Relaxed surfaces of CaAuBi (P63mc)

Miller indices refer to the conventional cell with roughly a = 4.8 Å, c = 7.8 Å. A slab's termination, or an adsorbate's site, needn't be the most stable one. Unless it was free, the lattice is the bulk crystal's, which may come from another functional.

A (10-12) slab (6 Au, 6 Bi and 6 Ca atoms), relaxed in RPBE with the first 11 atoms held:
18
Lattice="4.9101 0 0 0 11.7103 0 0 0 22.4517" pbc="T T F"
Bi 0 6.412 6.715
Ca 0 2.946 7.321
Ca 2.455 8.64 7.265
Bi 0 11.099 7.329
Au 2.455 0.907 7.395
Au 2.455 5.266 7.707
Au 0 8.551 9.183
Bi 2.455 3.274 9.794
Ca 0 5.548 10.135
Ca 2.455 11.403 10.135
Au 0 1.666 10.158
Bi 2.455 8.127 10.721
Au 2.455 5.69 12.323
Au 2.455 10.386 12.833
Bi 0 0.272 12.885
Ca 0 8.35 12.904
Ca 2.455 2.694 13.028
Bi 0 5.132 13.734

A (10-12) slab (6 Au, 6 Bi and 6 Ca atoms), relaxed in RPBE with the first 11 atoms held:
18
Lattice="4.9101 0 0 0 11.7103 0 0 0 22.4517" pbc="T T F"
Bi 0 5.104 6.208
Ca 2.455 2.665 6.917
Ca 0 8.332 7.017
Bi 0 0.26 7.062
Au 2.455 10.379 7.116
Au 2.455 5.647 7.624
Bi 2.455 8.099 9.183
Au 0 1.666 9.794
Ca 0 5.548 9.817
Ca 2.455 11.403 9.817
Bi 2.455 3.274 10.158
Au 0 9.143 10.573
Au 2.455 5.284 12.216
Au 2.455 0.788 12.568
Ca 0 2.915 12.637
Ca 2.455 8.419 12.56
Bi 0 11.028 12.857
Bi 0 6.181 13.412

A (10-12) slab with N added as an adsorbate (12 Au, 12 Bi, 12 Ca and 1 N atoms), relaxed in RPBE with the first 22 atoms held:
37
Lattice="9.8202 0 0 0 11.7103 0 0 0 22.4517" pbc="T T F"
Bi 0 6.412 6.715
Bi 4.91 6.412 6.715
Ca 0 2.946 7.321
Ca 4.91 2.946 7.321
Ca 2.455 8.64 7.265
Ca 7.365 8.64 7.265
Bi 0 11.099 7.329
Bi 4.91 11.099 7.329
Au 2.455 0.907 7.395
Au 7.365 0.907 7.395
Au 2.455 5.266 7.707
Au 7.365 5.266 7.707
Au 0 8.551 9.183
Au 4.91 8.551 9.183
Bi 2.455 3.274 9.794
Bi 7.365 3.274 9.794
Ca 0 5.548 10.135
Ca 4.91 5.548 10.135
Ca 2.455 11.403 10.135
Ca 7.365 11.403 10.135
Au 0 1.666 10.158
Au 4.91 1.666 10.158
Bi 2.455 7.923 10.388
Bi 7.365 8.174 10.736
N 2.455 9.571 11.901
Au 2.455 5.818 12.303
Au 7.365 5.832 12.324
Ca 0.428 8.95 12.713
Ca 4.482 8.95 12.713
Au 7.365 10.322 12.812
Bi 5.184 0.618 12.931
Bi 9.546 0.618 12.931
Ca 2.455 2.973 13.175
Ca 7.365 3.072 13.245
Au 2.455 0.006 13.255
Bi 0.017 5.535 13.744
Bi 4.893 5.535 13.744

A (10-12) slab with N added as an adsorbate (12 Au, 12 Bi, 12 Ca and 1 N atoms), relaxed in RPBE with the first 22 atoms held:
37
Lattice="9.8202 0 0 0 11.7103 0 0 0 22.4517" pbc="T T F"
Bi 0 5.104 6.208
Bi 4.91 5.104 6.208
Ca 2.455 2.665 6.917
Ca 7.365 2.665 6.917
Ca 0 8.332 7.017
Ca 4.91 8.332 7.017
Bi 0 0.26 7.062
Bi 4.91 0.26 7.062
Au 2.455 10.379 7.116
Au 7.365 10.379 7.116
Au 2.455 5.647 7.624
Au 7.365 5.647 7.624
Bi 2.455 8.099 9.183
Bi 7.365 8.099 9.183
Au 0 1.666 9.794
Au 4.91 1.666 9.794
Ca 0 5.548 9.817
Ca 4.91 5.548 9.817
Ca 2.455 11.403 9.817
Ca 7.365 11.403 9.817
Bi 2.455 3.274 10.158
Bi 7.365 3.274 10.158
Au 0.002 9.172 10.37
Au 4.924 8.744 10.849
Au 2.379 5.631 12.093
Au 7.383 5.355 12.158
Au 7.025 1.154 12.339
N 2.443 2.684 12.39
Bi 9.667 11.188 12.481
Ca 7.606 8.484 12.57
Ca 2.222 8.708 12.603
Au 2.619 0.427 12.692
Ca 0.234 2.865 12.715
Ca 4.615 3.01 12.763
Bi 5.086 10.84 12.971
Bi 4.908 6.5 13.119
Bi 9.788 6.121 13.497

A (10-12) slab (12 Au, 12 Bi and 12 Ca atoms), relaxed in RPBE with the first 22 atoms held:
36
Lattice="9.8202 0 0 0 11.7103 0 0 0 22.4517" pbc="T T F"
Bi 0 6.412 6.715
Bi 4.91 6.412 6.715
Ca 0 2.946 7.321
Ca 4.91 2.946 7.321
Ca 2.455 8.64 7.265
Ca 7.365 8.64 7.265
Bi 0 11.099 7.329
Bi 4.91 11.099 7.329
Au 2.455 0.907 7.395
Au 7.365 0.907 7.395
Au 2.455 5.266 7.707
Au 7.365 5.266 7.707
Au 0 8.551 9.183
Au 4.91 8.551 9.183
Bi 2.455 3.274 9.794
Bi 7.365 3.274 9.794
Ca 0 5.548 10.135
Ca 4.91 5.548 10.135
Ca 2.455 11.403 10.135
Ca 7.365 11.403 10.135
Au 0 1.666 10.158
Au 4.91 1.666 10.158
Bi 2.455 8.129 10.725
Bi 7.365 8.127 10.726
Au 2.455 5.687 12.314
Au 7.365 5.684 12.316
Au 2.455 10.394 12.838
Au 7.365 10.398 12.838
Bi 0.001 0.279 12.887
Bi 4.909 0.279 12.887
Ca 0 8.361 12.904
Ca 4.91 8.361 12.904
Ca 2.455 2.7 13.031
Ca 7.365 2.693 13.027
Bi 0.001 5.14 13.736
Bi 4.909 5.14 13.736

A (11-20) slab (10 Au, 10 Bi and 10 Ca atoms), relaxed in r2SCAN+rVV10:
30
Lattice="7.7729 0 0 0 8.2852 0 0 0 24.587" pbc="T T F"
Bi 2.175 2.723 7.193
Bi 6.061 5.562 7.193
Au 5.036 2.922 7.707
Au 1.15 5.363 7.707
Ca 3.935 0.048 7.783
Ca 0.048 8.237 7.783
Au 1.66 1.541 9.755
Au 5.547 6.745 9.755
Ca 7.627 4.095 9.888
Ca 3.74 4.19 9.888
Bi 6.053 1.359 9.953
Bi 2.167 6.926 9.953
Ca 0.116 0.059 12.293
Bi 2.156 2.736 12.293
Au 5.148 2.829 12.293
Au 1.262 5.457 12.293
Bi 6.042 5.549 12.293
Ca 4.002 8.226 12.293
Bi 6.053 1.359 14.634
Bi 2.167 6.926 14.634
Ca 7.627 4.095 14.699
Ca 3.74 4.19 14.699
Au 1.66 1.541 14.832
Au 5.547 6.745 14.832
Ca 3.935 0.048 16.804
Ca 0.048 8.237 16.804
Au 5.036 2.922 16.88
Au 1.15 5.363 16.88
Bi 2.175 2.723 17.394
Bi 6.061 5.562 17.394

A (10-10) slab (8 Au, 8 Bi and 8 Ca atoms), relaxed in r2SCAN+rVV10:
24
Lattice="4.7835 0 0 0 7.7729 0 0 0 31.5905" pbc="T T F"
Ca 0 7.667 8.058
Bi 2.392 5.881 8.786
Au 2.392 1.147 9.231
Bi 0 2.414 10.095
Au 0 5.452 10.317
Ca 2.392 3.868 11.661
Ca 2.392 7.666 11.775
Au 0 1.529 12.874
Bi 0 6.034 13.093
Bi 2.392 2.163 14.404
Au 2.392 5.212 14.432
Ca 0 0.035 15.732
Ca 0 3.921 15.859
Au 2.392 1.326 17.158
Bi 2.392 6.05 17.187
Bi 0 2.147 18.498
Au 0 5.416 18.717
Ca 2.392 3.78 19.816
Ca 2.392 7.755 19.93
Au 0 1.566 21.273
Bi 0 6.3 21.495
Au 2.392 5.034 22.359
Bi 2.392 1.995 22.804
Ca 0 3.781 23.533

A (10-11) slab (24 Au, 24 Bi and 24 Ca atoms), relaxed in r2SCAN+rVV10 with the first 20 atoms held:
72
Lattice="9.1269 0 0 -2.5071 9.2326 0 0 0 36.9873" pbc="T T F"
Bi 4.701 3.755 16.449
Bi 3.448 8.371 16.449
Ca 2.857 0.776 16.65
Ca 1.604 5.392 16.65
Bi 0.138 2.516 17.059
Bi -1.116 7.132 17.059
Au 7.329 4.469 17.901
Au 6.076 9.085 17.901
Ca 6.167 1.675 18.477
Au 2.766 3.229 18.51
Ca 4.914 6.291 18.477
Au 1.512 7.846 18.51
Bi 3.448 0.936 20.105
Bi 2.194 5.553 20.105
Ca 0.35 2.573 20.305
Ca -0.903 7.19 20.305
Bi 6.758 4.313 20.715
Bi 5.504 8.93 20.715
Au 6.076 1.65 21.556
Au 4.822 6.266 21.556
Ca 2.907 0.659 8.041
Au -1.435 7.077 8.364
Bi 9.03 0.3 8.615
Bi -0.549 4.578 8.957
Bi 3.632 3.432 9.371
Bi 2.475 8.079 9.53
Ca 6.479 1.907 9.578
Ca 5.14 6.285 9.638
Au 1.839 5.408 10.553
Au 3.732 1.007 10.938
Ca 0.874 2.507 11.071
Ca -0.478 7.394 11.115
Au 7.027 4.448 11.318
Au 5.622 8.943 11.253
Ca 4.192 3.648 12.73
Bi 7.219 1.969 12.838
Ca 2.901 8.198 12.826
Bi 5.958 6.599 12.876
Bi 1.426 5.311 13.372
Bi 2.645 0.738 13.497
Au 0.672 2.694 14.219
Au -0.457 7.272 14.255
Au 5.237 1.429 14.833
Ca 7.419 4.501 14.843
Au 3.918 6.012 14.82
Ca 6.173 9.118 14.835
Au 1.503 0.418 22.147
Ca 3.667 3.478 22.216
Au 0.267 5.017 22.161
Ca 2.395 8.079 22.244
Bi 0.974 2.734 23.74
Bi -0.346 7.347 23.736
Ca 7.006 4.444 24.015
Ca 5.8 8.865 24.006
Bi 5.541 1.5 24.343
Bi 4.238 6.093 24.346
Ca 1.314 5.342 25.532
Ca 2.502 0.664 25.634
Au 3.856 3.488 25.591
Au 8.142 2.123 25.671
Au 2.625 8.184 25.657
Au 7.154 6.825 26.087
Bi 8.804 0.013 27.541
Ca 5.81 1.548 27.531
Bi -1.149 4.355 27.485
Ca 4.432 6.353 27.48
Bi 3.051 3.297 28.361
Au 1.359 5.462 28.425
Au 2.297 0.582 28.476
Bi 1.998 8.126 28.569
Au 5.631 4.164 28.922
Ca -1.121 7.057 29.005

A (11-24) slab (14 Au, 14 Bi and 14 Ca atoms), relaxed in r2SCAN+rVV10 with the first 18 atoms held:
42
Lattice="8.2852 0 0 0 12.3266 0 0 0 24.6909" pbc="T T F"
Au 5.523 3.31 10.526
Au 2.762 9.473 10.526
Ca 4.143 0.593 10.976
Ca 4.143 6.756 10.976
Bi 2.762 3.815 11.148
Bi 5.523 9.978 11.148
Au 1.381 1.453 12.035
Au 6.904 7.617 12.035
Ca 0 4.9 12.484
Ca 0 11.063 12.484
Bi 6.904 1.958 12.656
Bi 1.381 8.122 12.656
Au 2.762 5.76 13.543
Au 5.523 11.924 13.543
Ca 4.143 3.044 13.992
Ca 4.143 9.207 13.992
Bi 2.762 0.102 14.164
Bi 5.523 6.265 14.164
Bi 5.706 1.433 7.734
Bi 2.58 7.597 7.734
Ca 4.138 4.323 8.061
Ca 4.147 10.486 8.061
Au 3.043 1.106 8.222
Au 5.243 7.269 8.222
Au 1.584 5.459 9.234
Au 6.701 11.622 9.234
Ca 0.043 2.47 9.449
Ca 8.242 8.633 9.449
Bi 7.035 5.618 9.508
Bi 1.251 11.782 9.508
Au 6.738 3.935 15.179
Au 1.547 10.099 15.179
Ca 8.149 1.325 15.671
Bi 1.217 4.437 15.696
Ca 0.136 7.488 15.671
Bi 7.068 10.6 15.696
Au 2.919 2.267 16.398
Au 5.366 8.43 16.398
Ca 3.911 5.627 16.87
Ca 4.374 11.79 16.87
Bi 5.491 2.691 17.419
Bi 2.794 8.854 17.419
